Relaxed structures from a DFT study of these cases:
- an O vacancy with added 2 H near the interface of SiO2 on the polar faces of 4H-SiC
- an O vacancy near the interface of SiO2 on the polar faces of 4H-SiC

They can include metastable forms and reference structures, such as a clean host or a free molecule. Learned potentials proposed many of the starting structures, and made any amorphous part.

A periodic cell (C91H10O62Si120, charge +1, net moment 1 μB), relaxed in r2SCAN:
283
Lattice="11.0972 0 0 -0.4268 11.089 0 -0.8096 0.6209 25.9901" pbc="T T T"
C 4.067 4.629 0.492
C 4.936 1.631 0.632
C 3.18 7.622 0.618
C 10.858 0.105 0.747
C 7.968 1.035 0.718
C 1.893 2.377 0.745
C 0.978 5.298 0.712
C 6.167 6.857 0.685
C 8.287 9.017 0.692
C 2.324 10.555 0.746
C 10.021 3.046 0.768
C 7.041 3.884 0.761
C 9.189 6.06 0.811
C 0.193 8.283 0.791
C 5.311 9.81 0.772
Si 3.633 2.893 1.218
Si 2.762 5.849 1.153
Si 6.603 2.169 1.327
Si 5.747 5.124 1.275
Si 7.861 7.314 1.341
Si 4.887 8.079 1.318
Si 1.905 8.813 1.329
Si 7.043 10.314 1.25
Si 4.041 11.037 1.345
Si 1.467 0.656 1.362
Si 0.614 3.574 1.364
Si 8.745 4.31 1.376
Si -0.217 6.58 1.422
Si 9.993 9.492 1.362
Si 9.642 1.359 1.475
C 3.631 2.892 3.149
C 2.763 5.837 3.112
C 1.481 0.661 3.245
C 6.606 2.144 3.219
C 0.631 3.603 3.246
C 5.741 5.105 3.18
C 7.887 7.312 3.225
C 4.891 8.065 3.205
C 1.918 8.799 3.221
C 10.014 9.514 3.246
C 7.047 10.305 3.176
C 4.047 11.03 3.228
C 9.615 1.381 3.314
C 8.748 4.348 3.25
C -0.209 6.565 3.277
Si 6.184 0.422 3.841
Si 3.198 1.172 3.839
Si 5.322 3.381 3.822
Si 2.354 4.12 3.803
Si 7.45 5.586 3.837
Si 4.461 6.334 3.806
Si 1.51 7.065 3.836
Si 6.605 8.565 3.82
Si 3.62 9.3 3.848
Si 0.224 1.889 3.9
Si 8.311 2.625 3.871
Si 10.458 4.837 3.874
Si 9.595 7.797 3.872
Si 0.633 10.02 3.863
Si 8.74 10.744 3.879
C 6.187 0.41 5.74
C 3.202 1.166 5.747
C 5.328 3.375 5.728
C 2.361 4.119 5.722
C 7.458 5.587 5.734
C 4.47 6.336 5.716
C 1.51 7.066 5.738
C 6.607 8.558 5.726
C 3.625 9.297 5.749
C 0.221 1.89 5.778
C 8.314 2.624 5.756
C 10.46 4.842 5.758
C 9.602 7.799 5.76
C 0.64 10.022 5.763
C 8.742 10.747 5.765
Si 5.745 5.104 6.343
Si 7.882 7.318 6.345
Si 1.501 0.661 6.386
Si 9.601 1.389 6.362
Si 6.601 2.133 6.355
Si 3.63 2.886 6.369
Si 0.659 3.621 6.363
Si 8.746 4.354 6.355
Si 2.78 5.837 6.367
Si -0.199 6.571 6.357
Si 4.902 8.059 6.354
Si 1.926 8.79 6.375
Si 10.03 9.524 6.38
Si 7.033 10.271 6.377
Si 4.055 11.019 6.373
C 9.606 1.387 8.237
C 6.598 2.127 8.242
C 0.668 3.622 8.248
C 8.753 4.352 8.24
C 5.745 5.107 8.235
C -0.192 6.575 8.242
C 7.883 7.321 8.228
C 1.502 0.662 8.284
C 3.635 2.878 8.277
C 2.781 5.836 8.275
C 4.908 8.056 8.259
C 1.931 8.79 8.275
C 10.037 9.527 8.271
C 7.038 10.275 8.279
C 4.056 11.015 8.279
Si 10.064 3.101 8.832
Si 7.014 3.857 8.82
Si 9.184 6.107 8.818
Si 7.901 0.928 8.875
Si 4.904 1.646 8.925
Si 1.932 2.393 8.911
Si 4.054 4.6 8.906
Si 1.074 5.339 8.898
Si 6.185 6.824 8.874
Si 3.211 7.559 8.908
Si 0.223 8.293 8.892
Si 8.326 9.032 8.878
Si 5.327 9.776 8.903
Si 2.355 10.516 8.908
Si -0.64 11.258 8.892
C 10.079 3.089 10.698
C 7.008 3.852 10.676
C 9.184 6.112 10.679
C 7.91 0.95 10.777
C 1.931 2.398 10.825
C 4.059 4.599 10.824
C 1.073 5.334 10.816
C 6.189 6.818 10.787
C 3.222 7.559 10.83
C 0.225 8.285 10.793
C 8.328 9.028 10.781
C 5.338 9.775 10.827
C 2.357 10.515 10.805
C -0.643 11.262 10.793
C 4.904 1.644 10.868
Si 8.757 4.342 11.092
Si 7.068 10.311 11.324
Si 1.499 0.664 11.406
Si 9.617 1.421 11.427
Si 6.627 2.171 11.431
Si 0.628 3.61 11.444
Si 5.789 5.079 11.384
Si 2.783 5.83 11.446
Si -0.232 6.553 11.395
Si 7.9 7.287 11.373
Si 1.927 8.794 11.423
Si 10.044 9.529 11.388
Si 3.62 2.889 11.497
Si 4.933 8.045 11.453
Si 4.052 10.994 11.486
C 8.776 4.304 12.82
C 7.098 10.437 13.182
C 1.5 0.66 13.269
C 5.828 5.067 13.278
C -0.261 6.517 13.308
C 7.946 7.196 13.306
C 1.912 8.785 13.308
H 6.469 9.548 13.346
C 10.042 9.53 13.271
C 9.609 1.428 13.42
C 6.644 2.222 13.37
C 0.581 3.604 13.401
C 2.783 5.832 13.361
C 4.923 8.001 13.447
C 4.053 10.968 13.43
C 3.596 2.905 13.472
Si 7.666 5.351 13.809
Si 6.225 0.486 13.922
Si 8.39 2.85 13.883
Si 10.225 4.769 13.854
Si 4.523 6.229 13.938
Si 1.441 7.061 13.907
Si 9.637 7.795 13.872
Si 0.646 10.033 13.898
Si 8.78 10.76 13.92
Si 3.178 1.134 13.981
Si 0.247 1.858 13.991
Si 5.353 3.408 13.973
Si 2.246 4.171 14.051
Si 3.573 9.213 14.077
Si 6.623 8.076 14.157
C 8.751 4.364 15.156
H 1.281 7.143 15.353
O 9.55 7.935 15.502
O 0.672 10.212 15.545
O 8.689 10.493 15.543
O 2.965 1.019 15.616
O 5.498 3.605 15.612
O 4.808 6.139 15.569
O 0.434 1.658 15.654
O 1.961 4.492 15.656
O 6.999 8.492 15.668
O 3.349 8.954 15.691
H 5.608 0.84 15.872
Si 1.529 0.547 16.244
H 8.724 4.407 16.243
Si 8.523 9.004 16.167
Si 5.15 4.874 16.56
H 10.324 1.845 17.079
Si 2.357 5.137 17.104
O 2.46 6.752 17.096
Si 3.053 8.262 17.154
Si 6.056 0.882 17.27
O 7.321 1.886 17.348
O 3.823 4.53 17.409
O 6.21 5.25 17.71
O 8.786 8.997 17.726
O 6.043 10.436 17.652
O 1.207 11.513 17.843
O 9.905 1.58 17.908
O 4.493 8.237 17.873
O 4.804 1.442 18.115
O 2.02 9.103 18.068
O 1.42 4.631 18.317
Si 8.52 2.212 18.403
O 8.647 3.827 18.588
Si 5.568 9.192 18.597
O 8.878 6.533 18.726
Si 8.366 8.052 18.976
O 6.757 8.189 19.028
Si 1.45 10.333 18.964
O 2.834 2.646 19.342
Si 5.782 5.125 19.317
Si 4.405 2.315 19.418
Si 8.611 5.145 19.538
O 5.315 3.61 19.603
Si 1.746 3.775 19.673
H 4.757 6.091 19.696
O 0.031 10.05 19.666
O 8.092 1.458 19.773
O 4.944 9.869 19.898
O 0.373 3.098 20.19
O 7.135 5.326 20.177
O 2.49 10.637 20.188
O 9.012 8.646 20.312
O 4.717 1.346 20.663
O 9.688 4.964 20.719
Si 10.067 9.747 20.849
Si 4.008 10.845 20.76
O 2.339 4.71 20.879
Si 8.613 1.198 21.285
Si -0.629 3.682 21.336
O 9.245 11.058 21.317
O 9.406 2.544 21.735
O 1.017 6.75 21.773
O -0.255 9.081 22.103
O 7.303 0.909 22.203
Si 1.592 5.292 22.201
O 4.523 10.564 22.272
O 0.338 4.271 22.52
Si 0.165 7.688 22.781
Si 5.6 11.488 23.089
O 9.939 6.839 23.215
O 2.507 5.519 23.515
O 5.192 1.541 23.83
O 8.837 4.464 24.086
O 1.125 7.948 24.064
O 4.102 3.699 24.201
O 9.771 2.028 24.3
O 5.076 5.987 24.293
O 3.935 8.176 24.258
O 6.678 8.245 24.259
O 2.405 10.126 24.327
O 8.715 10.367 24.319
O 6.172 10.657 24.336
O 0.003 11.226 24.32
O 2.602 1.595 24.361
Si 9.584 5.886 24.466
Si 3.674 5.175 24.593
Si 4.061 2.206 24.739
Si 5.323 7.509 24.804
Si 2.447 8.57 24.762
Si 7.328 9.658 24.831
Si 1.5 11.319 24.893
Si 9.637 11.62 24.872
Si 8.804 3.121 25.028
O 7.45 2.141 25.309
O -0.095 5.672 25.271
O 8.537 6.76 25.353
H 1.003 3.008 25.64
H 6.265 4.495 25.656
H -0.635 8.857 25.686
H 4.466 10.441 25.67

A periodic cell (C91H10O62Si120, charge +2), relaxed in r2SCAN:
283
Lattice="11.0972 0 0 -0.4268 11.089 0 -0.8096 0.6209 25.9901" pbc="T T T"
C 4.061 4.64 0.498
C 4.932 1.639 0.64
C 3.172 7.632 0.621
C 7.96 1.046 0.729
C 0.972 5.308 0.719
C 6.159 6.869 0.693
C 8.277 9.033 0.694
C 2.317 10.566 0.749
C 10.85 0.119 0.753
C 1.886 2.388 0.752
C 10.013 3.057 0.775
C 7.033 3.896 0.771
C 9.183 6.073 0.81
C 0.184 8.295 0.797
C 5.304 9.822 0.777
Si 3.626 2.904 1.222
Si 2.754 5.86 1.157
Si 6.596 2.181 1.337
Si 5.739 5.136 1.283
Si 7.854 7.327 1.342
Si 4.879 8.091 1.323
Si 1.897 8.825 1.332
Si 7.034 10.327 1.259
Si 1.459 0.667 1.367
Si 0.605 3.585 1.371
Si 8.738 4.323 1.38
Si -0.224 6.592 1.426
Si 9.984 9.506 1.365
Si 4.033 11.048 1.351
Si 9.633 1.371 1.483
C 2.752 5.85 3.121
C 6.595 2.158 3.231
C 3.621 2.905 3.157
C 5.73 5.119 3.19
C 7.877 7.326 3.231
C 4.88 8.079 3.213
C 1.906 8.812 3.228
C 7.035 10.318 3.187
C 4.036 11.042 3.236
C 1.47 0.674 3.254
C 9.603 1.395 3.324
C 0.62 3.616 3.256
C 8.737 4.363 3.258
C -0.22 6.579 3.285
C 10.002 9.528 3.254
Si 6.172 0.435 3.848
Si 3.186 1.185 3.844
Si 5.31 3.394 3.829
Si 2.342 4.133 3.808
Si 7.439 5.601 3.843
Si 4.45 6.348 3.812
Si 1.498 7.079 3.841
Si 6.593 8.578 3.826
Si 0.213 1.902 3.907
Si 8.3 2.64 3.877
Si 10.447 4.851 3.88
Si 9.583 7.811 3.878
Si 3.608 9.313 3.854
Si 0.62 10.033 3.869
Si 8.728 10.757 3.886
C 5.314 3.39 5.739
C 2.346 4.134 5.731
C 7.444 5.604 5.746
C 4.456 6.352 5.727
C 1.495 7.082 5.748
C 6.592 8.573 5.737
C 6.173 0.425 5.753
C 3.187 1.18 5.758
C 0.206 1.905 5.79
C 8.3 2.64 5.768
C 10.446 4.858 5.769
C 9.587 7.815 5.77
C 3.609 9.311 5.76
C 0.624 10.036 5.775
C 8.727 10.762 5.777
Si 5.731 5.12 6.349
Si 1.485 0.675 6.393
Si 9.585 1.404 6.37
Si 6.587 2.149 6.36
Si 3.615 2.901 6.373
Si 0.644 3.637 6.369
Si 8.731 4.37 6.362
Si 2.765 5.852 6.371
Si -0.214 6.587 6.364
Si 7.867 7.335 6.354
Si 4.886 8.075 6.36
Si 1.91 8.806 6.381
Si 10.013 9.539 6.39
Si 7.018 10.286 6.383
Si 4.039 11.034 6.378
C 5.728 5.123 8.247
C 7.865 7.343 8.246
C 1.484 0.678 8.298
C 9.587 1.403 8.252
C 6.582 2.143 8.256
C 3.617 2.895 8.287
C 0.65 3.638 8.259
C 8.735 4.37 8.255
C 2.762 5.853 8.285
C -0.211 6.593 8.255
C 4.89 8.074 8.273
C 1.911 8.807 8.289
C 10.014 9.544 8.291
C 7.019 10.293 8.296
C 4.039 11.03 8.293
Si 10.046 3.118 8.84
Si 6.996 3.873 8.826
Si 9.165 6.125 8.827
Si 7.883 0.944 8.884
Si 4.886 1.663 8.925
Si 1.913 2.41 8.917
Si 4.035 4.618 8.909
Si 1.055 5.356 8.903
Si 6.166 6.841 8.88
Si 3.192 7.575 8.913
Si 0.202 8.31 8.901
Si 8.301 9.055 8.897
Si 5.31 9.793 8.91
Si 2.336 10.532 8.913
Si -0.659 11.275 8.902
C 10.059 3.107 10.711
C 6.987 3.87 10.693
C 9.16 6.133 10.694
C 7.891 0.968 10.803
C 1.91 2.415 10.837
C 4.036 4.616 10.832
C 1.051 5.352 10.825
C 6.167 6.836 10.799
C 3.201 7.577 10.841
C 0.199 8.306 10.808
C 8.295 9.057 10.826
C 5.318 9.795 10.849
C 2.335 10.533 10.824
C -0.664 11.28 10.81
C 4.886 1.661 10.881
Si 8.74 4.361 11.101
Si 1.475 0.685 11.415
Si 9.602 1.441 11.443
Si 6.609 2.192 11.422
Si 5.764 5.099 11.386
Si 2.759 5.847 11.45
Si -0.254 6.571 11.401
Si 7.873 7.303 11.389
Si 1.903 8.807 11.431
Si 10.021 9.55 11.406
Si 7.036 10.341 11.361
Si 3.597 2.91 11.5
Si 0.609 3.63 11.452
Si 4.911 8.06 11.459
Si 4.027 11.011 11.472
C 8.754 4.315 12.831
C 1.477 0.675 13.281
C 5.805 5.084 13.28
C -0.286 6.534 13.314
C 7.919 7.207 13.325
C 1.887 8.8 13.318
C 10.011 9.549 13.292
C 7.044 10.494 13.277
C 9.593 1.448 13.449
C 6.62 2.242 13.413
C 0.561 3.623 13.414
C 2.756 5.846 13.368
H 6.496 9.554 13.414
C 3.575 2.922 13.479
C 4.901 8.016 13.453
C 4.028 10.985 13.463
Si 7.645 5.361 13.819
Si 6.145 0.541 13.855
Si 8.386 2.872 13.907
Si 10.206 4.788 13.864
Si 4.493 6.243 13.931
Si 1.414 7.073 13.917
Si 9.613 7.807 13.883
Si 0.622 10.048 13.912
Si 3.142 1.161 13.991
Si 0.235 1.879 14.01
Si 5.319 3.442 13.985
Si 8.767 10.787 13.957
Si 2.226 4.186 14.06
Si 3.545 9.207 14.089
Si 6.581 8.031 14.202
C 8.73 4.384 15.169
H 1.253 7.153 15.362
O 9.536 7.937 15.514
H 6.057 0.565 15.611
O 2.966 1.014 15.622
O 5.496 3.629 15.618
O 4.81 6.173 15.558
O 0.655 10.219 15.558
O 8.656 10.496 15.577
O 0.445 1.672 15.67
O 1.97 4.476 15.67
O 6.978 8.49 15.694
O 3.335 8.959 15.701
Si 8.512 8.995 16.188
Si 1.529 0.547 16.258
H 8.703 4.427 16.254
Si 5.169 4.919 16.554
H 10.439 1.838 17.115
Si 2.36 5.126 17.116
O 2.407 6.742 17.089
Si 6.21 0.77 17.204
Si 3.044 8.231 17.153
O 7.465 1.752 17.257
O 3.851 4.579 17.414
O 4.87 1.46 17.743
O 6.258 5.309 17.667
O 8.778 8.981 17.744
O 6.02 10.344 17.68
O 4.512 8.126 17.813
O 10.011 1.535 17.927
O 1.223 11.503 17.851
O 2.064 9.1 18.089
O 1.458 4.577 18.331
Si 8.609 2.153 18.378
O 8.684 3.773 18.497
Si 5.559 9.048 18.605
O 8.934 6.482 18.684
Si 8.396 7.986 18.97
O 6.779 8.085 19.013
Si 1.455 10.321 18.973
Si 4.521 2.242 19.16
O 2.964 2.617 19.251
Si 5.876 5.055 19.273
O 5.485 3.491 19.376
Si 8.697 5.077 19.479
O 8.129 1.419 19.735
Si 1.847 3.706 19.664
O 0.034 10.015 19.655
H 4.818 5.938 19.75
O 4.882 9.644 19.913
O 7.226 5.237 20.139
O 0.504 2.978 20.196
O 2.495 10.658 20.184
O 4.936 1.189 20.292
O 9.034 8.574 20.309
O 9.808 4.868 20.615
Si 4.046 10.784 20.679
Si 10.077 9.693 20.844
O 2.412 4.652 20.873
Si 8.636 1.163 21.262
Si -0.534 3.599 21.297
O 9.227 10.991 21.297
O 9.474 2.487 21.689
O 1.041 6.703 21.751
O -0.229 9.039 22.087
O 7.316 0.932 22.179
Si 1.636 5.252 22.181
O 4.52 10.653 22.212
O 0.393 4.217 22.49
Si 0.194 7.643 22.767
Si 5.612 11.519 23.071
O 9.961 6.804 23.199
O 2.525 5.506 23.505
O 5.202 1.565 23.818
O 1.148 7.918 24.048
O 8.83 4.468 24.09
O 4.118 3.707 24.217
O 9.756 2.038 24.298
O 5.077 5.999 24.302
O 3.94 8.195 24.262
O 6.68 8.251 24.271
O 2.386 10.126 24.324
O 8.709 10.381 24.322
O 6.163 10.656 24.3
O -0.003 11.247 24.322
O 2.613 1.597 24.361
Si 9.585 5.885 24.47
Si 3.68 5.181 24.602
Si 4.069 2.212 24.745
Si 5.323 7.52 24.813
Si 2.446 8.572 24.761
Si 7.321 9.672 24.83
Si 1.496 11.328 24.895
Si 9.63 11.634 24.876
Si 8.794 3.129 25.035
O 7.441 2.147 25.319
O -0.095 5.672 25.28
O 8.546 6.773 25.352
H 0.995 3.02 25.646
H 6.255 4.505 25.666
H -0.644 8.869 25.691
H 4.461 10.453 25.674

A periodic cell (C91H10O62Si120), relaxed in r2SCAN:
283
Lattice="11.0972 0 0 -0.4268 11.089 0 -0.8096 0.6209 25.9901" pbc="T T T"
C 4.064 4.62 0.5
C 4.938 1.62 0.648
C 3.175 7.612 0.623
C 7.965 1.027 0.737
C 0.977 5.287 0.727
C 6.161 6.848 0.697
C 8.279 9.016 0.694
C 10.856 0.101 0.757
C 1.892 2.369 0.759
C 10.019 3.037 0.781
C 7.038 3.876 0.776
C 9.19 6.054 0.812
C 0.189 8.277 0.8
C 5.31 9.803 0.78
C 2.323 10.547 0.756
Si 3.632 2.884 1.234
Si 2.76 5.839 1.169
Si 6.601 2.162 1.349
Si 5.742 5.116 1.291
Si 7.858 7.309 1.347
Si 4.882 8.072 1.33
Si 1.902 8.806 1.341
Si 7.039 10.308 1.271
Si 1.465 0.649 1.377
Si 0.611 3.565 1.384
Si 8.744 4.304 1.388
Si -0.219 6.572 1.433
Si 9.988 9.488 1.371
Si 4.039 11.03 1.362
Si 9.639 1.352 1.494
C 2.76 5.831 3.127
C 6.602 2.14 3.237
C 3.628 2.887 3.164
C 5.735 5.099 3.194
C 7.883 7.308 3.231
C 4.886 8.061 3.216
C 1.914 8.794 3.231
C 7.042 10.3 3.192
C 4.043 11.025 3.243
C 1.477 0.657 3.259
C 9.61 1.377 3.33
C 0.627 3.597 3.264
C 8.744 4.344 3.262
C -0.212 6.56 3.287
C 10.008 9.51 3.255
Si 5.318 3.376 3.846
Si 2.35 4.114 3.824
Si 4.458 6.33 3.826
Si 6.6 8.56 3.837
Si 6.179 0.418 3.865
Si 3.193 1.168 3.86
Si 0.219 1.883 3.924
Si 8.306 2.621 3.893
Si 10.453 4.832 3.893
Si 7.446 5.582 3.853
Si 1.506 7.062 3.852
Si 9.591 7.793 3.886
Si 3.616 9.296 3.868
Si 0.629 10.016 3.879
Si 8.735 10.74 3.899
C 2.355 4.116 5.739
C 7.453 5.584 5.745
C 4.466 6.335 5.733
C 6.602 8.556 5.738
C 6.181 0.409 5.761
C 3.195 1.164 5.766
C 0.212 1.886 5.8
C 8.306 2.62 5.775
C 5.324 3.371 5.75
C 10.452 4.839 5.774
C 1.506 7.066 5.751
C 9.597 7.798 5.768
C 3.62 9.297 5.765
C 0.635 10.021 5.774
C 8.735 10.745 5.781
Si 1.494 0.658 6.413
Si 9.589 1.385 6.394
Si 6.595 2.129 6.39
Si 3.625 2.884 6.398
Si 0.65 3.619 6.387
Si 8.736 4.35 6.38
Si 5.742 5.101 6.369
Si 2.775 5.837 6.387
Si -0.205 6.57 6.375
Si 7.877 7.315 6.362
Si 4.897 8.06 6.378
Si 1.921 8.793 6.397
Si 10.025 9.523 6.398
Si 7.026 10.269 6.403
Si 4.048 11.02 6.402
C 7.878 7.32 8.236
C 1.496 0.663 8.306
C 9.588 1.384 8.269
C 6.591 2.121 8.277
C 3.628 2.88 8.302
C 0.656 3.622 8.266
C 8.739 4.347 8.26
C 5.742 5.105 8.256
C 2.773 5.839 8.286
C -0.198 6.576 8.251
C 4.902 8.063 8.276
C 1.925 8.799 8.292
C 10.032 9.53 8.279
C 7.029 10.273 8.298
C 4.05 11.021 8.304
Si 9.177 6.102 8.833
Si 7.884 0.915 8.934
Si 1.921 2.397 8.938
Si 10.051 3.1 8.862
Si 7.002 3.848 8.867
Si 4.047 4.608 8.929
Si 1.067 5.341 8.917
Si 6.179 6.828 8.897
Si 3.204 7.564 8.927
Si 0.217 8.296 8.908
Si 8.322 9.031 8.893
Si 5.32 9.785 8.939
Si 2.354 10.524 8.946
Si -0.65 11.26 8.918
Si 4.897 1.649 8.971
C 10.06 3.087 10.723
C 6.989 3.834 10.727
C 9.18 6.102 10.682
C 1.916 2.41 10.842
C 4.049 4.618 10.833
C 1.066 5.339 10.826
C 6.183 6.833 10.793
C 3.21 7.572 10.832
C 0.221 8.291 10.798
C 8.337 9.018 10.773
C 2.361 10.535 10.85
C -0.653 11.269 10.81
C 7.884 0.914 10.853
C 4.891 1.659 10.918
C 5.327 9.793 10.852
Si 8.741 4.341 11.126
Si 1.483 0.68 11.434
Si 5.779 5.099 11.412
Si -0.24 6.556 11.403
Si 7.906 7.283 11.389
Si 1.921 8.805 11.441
Si 10.041 9.533 11.4
Si 7.069 10.241 11.405
Si 9.594 1.419 11.469
Si 6.611 2.145 11.531
Si 3.6 2.92 11.522
Si 0.61 3.62 11.468
Si 2.775 5.85 11.464
Si 4.918 8.068 11.477
Si 4.062 11.019 11.565
C 8.746 4.322 12.85
C 1.457 0.693 13.292
C 5.812 5.126 13.292
C -0.265 6.53 13.302
C 7.938 7.23 13.284
C 1.905 8.81 13.317
C 10.058 9.542 13.271
C 7.186 10.11 13.25
C 9.571 1.445 13.442
C 0.559 3.629 13.424
C 2.784 5.879 13.368
C 4.932 8.085 13.415
C 6.616 2.234 13.494
C 3.555 2.971 13.462
C 3.998 11.02 13.536
H 6.38 10.761 13.579
Si 7.65 5.427 13.816
Si 8.363 2.884 13.934
Si 10.203 4.798 13.868
Si 4.546 6.342 13.932
Si 1.43 7.087 13.905
Si 9.621 7.804 13.853
Si 0.637 10.048 13.904
Si 8.782 10.753 13.933
Si 3.112 1.204 14.018
Si 0.197 1.881 14.008
Si 5.323 3.485 14.021
Si 2.234 4.22 14.046
Si 6.705 8.453 13.957
Si 3.571 9.238 14.079
Si 5.734 0.906 14.572
H 4.771 1.853 15.189
C 8.747 4.424 15.175
H 1.255 7.161 15.348
O 9.559 7.939 15.485
O 2.839 1.083 15.643
O 5.556 3.808 15.637
O 4.746 6.285 15.571
O 7.008 8.524 15.593
O 0.641 10.206 15.555
O 8.727 10.508 15.568
O 0.334 1.651 15.675
O 1.983 4.491 15.667
O 3.333 8.964 15.695
Si 8.499 8.992 16.133
Si 1.437 0.549 16.258
H 8.731 4.48 16.259
Si 5.169 5.069 16.562
Si 6.202 0.693 16.942
H 10.354 1.75 17.089
Si 2.361 5.155 17.104
O 2.351 6.771 17.107
Si 3.04 8.241 17.134
O 7.447 1.703 17.204
O 3.865 4.667 17.428
O 6.036 10.305 17.59
O 4.901 1.37 17.687
O 6.244 5.448 17.699
O 8.775 8.948 17.701
O 4.488 8.109 17.832
O 1.146 11.51 17.857
O 9.98 1.53 17.955
O 2.068 9.127 18.074
Si 8.541 2.115 18.337
O 1.47 4.574 18.323
O 8.619 3.741 18.47
Si 5.572 9.06 18.542
O 8.921 6.449 18.664
Si 8.386 7.962 18.919
O 6.775 8.085 19.004
Si 1.455 10.335 18.956
Si 4.585 2.206 19.051
O 3.026 2.621 19.184
O 5.548 3.465 19.248
Si 5.88 5.047 19.267
Si 8.68 5.039 19.445
Si 1.897 3.679 19.622
O 8.094 1.409 19.73
O 0.057 9.997 19.678
H 4.808 5.855 19.837
O 4.916 9.679 19.865
O 0.565 2.935 20.174
O 7.229 5.21 20.151
O 2.512 10.686 20.155
O 4.956 1.224 20.271
O 9.049 8.531 20.266
O 9.823 4.809 20.555
Si 4.073 10.811 20.622
Si 10.067 9.655 20.82
O 2.437 4.622 20.859
Si 8.635 1.138 21.23
Si -0.505 3.553 21.239
O 9.199 10.942 21.278
O 9.519 2.435 21.662
O 1.056 6.677 21.746
O -0.254 9.002 22.085
O 7.335 0.936 22.192
Si 1.647 5.217 22.155
O 4.529 10.665 22.171
O 0.397 4.189 22.452
Si 0.199 7.614 22.754
Si 5.617 11.506 23.047
O 9.975 6.765 23.198
O 2.524 5.464 23.496
O 5.21 1.534 23.832
O 1.155 7.899 24.038
O 8.832 4.446 24.1
O 4.135 3.685 24.228
O 9.764 2.02 24.303
O 5.072 5.981 24.303
O 3.943 8.179 24.266
O 6.686 8.224 24.281
O 2.388 10.107 24.331
O 8.711 10.365 24.329
O 6.161 10.624 24.274
O 0.002 11.228 24.33
O 2.619 1.579 24.372
Si 9.597 5.858 24.473
Si 3.678 5.157 24.6
Si 4.079 2.188 24.754
Si 5.323 7.5 24.819
Si 2.446 8.551 24.762
Si 7.318 9.656 24.828
Si 1.501 11.31 24.903
Si 9.634 11.617 24.881
Si 8.8 3.107 25.044
O 7.448 2.124 25.327
O -0.085 5.646 25.286
O 8.562 6.753 25.354
H 1.001 3.003 25.654
H 6.259 4.483 25.671
H -0.639 8.85 25.695
H 4.469 10.437 25.678
